Relaxed structures: Rh(111) on LiCl(001) (rock salt structure)

The metal film is strained to fit the substrate, and the learned potential PET-MAD placed it. DFT then relaxed the substrate's upper half and the film's two nearest planes, with the rest of the film rigid.

The substrate's slab alone (28 Cl and 28 Li atoms), relaxed in r2SCAN+rVV10:
56
Lattice="3.592 7.184 0 -10.776 3.592 0 0 0 28.1059" pbc="T T F"
Cl -1.797 1.793 5.5
Cl -8.981 5.385 5.5
Cl -5.389 5.385 5.5
Cl -1.797 5.385 5.5
Cl 1.795 5.385 5.5
Cl -5.389 8.977 5.5
Cl -1.797 8.977 5.5
Li -7.186 3.589 5.667
Li -3.594 3.589 5.667
Li -0.002 3.589 5.667
Li -7.186 7.181 5.667
Li -3.594 7.181 5.667
Li -0.002 7.181 5.667
Li 3.59 7.181 5.667
Cl 0 0 8.105
Li -5.388 1.796 8.105
Li -1.796 1.796 8.105
Cl -7.184 3.592 8.105
Cl -3.592 3.592 8.105
Cl 0 3.592 8.105
Li -8.98 5.388 8.105
Li -5.388 5.388 8.105
Li -1.796 5.388 8.105
Li 1.796 5.388 8.105
Cl -7.184 7.184 8.105
Cl -3.592 7.184 8.105
Cl 0 7.184 8.105
Li -5.388 8.98 8.105
Cl -1.801 1.793 10.638
Cl -8.985 5.385 10.638
Cl -5.393 5.385 10.638
Cl -1.801 5.385 10.638
Cl 1.791 5.385 10.638
Cl -5.393 8.976 10.638
Cl -1.802 8.976 10.638
Li -7.19 3.588 10.696
Li -3.598 3.588 10.696
Li -0.006 3.588 10.696
Li -7.19 7.18 10.696
Li -3.598 7.18 10.696
Li -0.006 7.18 10.696
Li 3.586 7.18 10.696
Li -1.8 1.793 13.073
Li -8.983 5.385 13.073
Li -5.391 5.385 13.073
Li -1.799 5.385 13.073
Li 1.793 5.385 13.073
Li -5.391 8.977 13.073
Li -1.799 8.977 13.073
Cl -7.191 3.588 13.239
Cl -3.599 3.588 13.239
Cl -0.007 3.588 13.239
Cl -7.191 7.18 13.239
Cl -3.599 7.18 13.239
Cl -0.007 7.18 13.239
Cl 3.585 7.18 13.239

The strained film alone (60 Rh atoms), relaxed in r2SCAN+rVV10:
60
Lattice="3.592 7.184 0 -10.776 3.592 0 0 0 28.1059" pbc="T T F"
Rh -2.563 1.179 15.524
Rh 0.071 1.419 15.524
Rh -6.634 3.095 15.524
Rh -4 3.335 15.524
Rh -1.366 3.574 15.524
Rh 1.268 3.813 15.524
Rh -8.071 5.25 15.524
Rh -5.437 5.49 15.524
Rh -2.803 5.729 15.524
Rh -0.169 5.969 15.524
Rh 2.465 6.208 15.524
Rh -6.874 7.645 15.524
Rh -4.24 7.884 15.524
Rh -1.606 8.124 15.524
Rh -5.676 10.04 15.524
Rh -1.184 0.544 17.705
Rh -5.255 2.46 17.705
Rh -2.621 2.7 17.705
Rh 0.013 2.939 17.705
Rh -9.326 4.376 17.705
Rh -6.692 4.615 17.705
Rh -4.058 4.855 17.705
Rh -1.424 5.094 17.705
Rh 1.21 5.334 17.705
Rh -8.129 6.77 17.705
Rh -5.495 7.01 17.705
Rh -2.86 7.249 17.705
Rh -0.226 7.489 17.705
Rh -6.931 9.165 17.705
Rh -4.297 9.405 17.705
Rh -3.874 1.827 19.881
Rh -1.24 2.066 19.881
Rh -7.945 3.743 19.881
Rh -5.311 3.982 19.881
Rh -2.677 4.222 19.881
Rh -0.043 4.461 19.881
Rh -9.382 5.898 19.881
Rh -6.748 6.137 19.881
Rh -4.114 6.377 19.881
Rh -1.48 6.616 19.881
Rh 1.154 6.856 19.881
Rh -8.185 8.292 19.881
Rh -5.551 8.532 19.881
Rh -2.917 8.771 19.881
Rh -6.987 10.687 19.881
Rh -2.517 1.188 22.069
Rh 0.117 1.428 22.069
Rh -6.588 3.104 22.069
Rh -3.954 3.344 22.069
Rh -1.32 3.583 22.069
Rh 1.314 3.822 22.069
Rh -8.025 5.259 22.069
Rh -5.391 5.499 22.069
Rh -2.757 5.738 22.069
Rh -0.123 5.978 22.069
Rh 2.511 6.217 22.069
Rh -6.828 7.654 22.069
Rh -4.194 7.893 22.069
Rh -1.56 8.133 22.069
Rh -5.631 10.049 22.069
